Relaxed crystal structures

Cs7Au5O2 (Immm), relaxed in r2SCAN+rVV10:
{"group": "Immm", "cell": {"a": 5.918, "b": 9.579, "c": 16.843}, "sites": [["Cs", "2a", 0, 0, 0], ["Cs", "4h", 0, 0.2106, 0.5], ["Cs", "8l", 0, 0.2788, 0.1704], ["Au", "2d", 0.5, 0, 0.5], ["Au", "4i", 0, 0, 0.3139], ["Au", "4j", 0.5, 0, 0.1482], ["O", "4g", 0, 0.2905, 0]]}

LiAuO2 (C2/m), relaxed in r2SCAN+rVV10:
{"group": "C2/m", "cell": {"a": 5.883, "b": 2.973, "c": 5.681, "beta": 117.44}, "sites": [["Au", "2a", 0, 0, 0], ["Li", "2c", 0, 0, 0.5], ["O", "4i", 0.6101, 0, 0.2701]]}

PdAu2O4 (Immm), relaxed in r2SCAN+rVV10:
{"group": "Immm", "cell": {"a": 3.065, "b": 5.294, "c": 11.291}, "sites": [["Pd", "2a", 0, 0, 0], ["Au", "4i", 0, 0, 0.3688], ["O", "8l", 0, 0.2516, 0.133]]}

KAuO2 (Cmcm), relaxed in r2SCAN+rVV10:
{"group": "Cmcm", "cell": {"a": 3.651, "b": 23.762, "c": 6.029}, "sites": [["K", "4c", 0, 0.5007, 0.25], ["K", "4c", 0, 0.2665, 0.25], ["Au", "4c", 0, 0.1216, 0.25], ["Au", "4c", 0, 0.8799, 0.25], ["O", "8f", 0, 0.0649, 0.0021], ["O", "8f", 0, 0.1767, -0.0033]]}
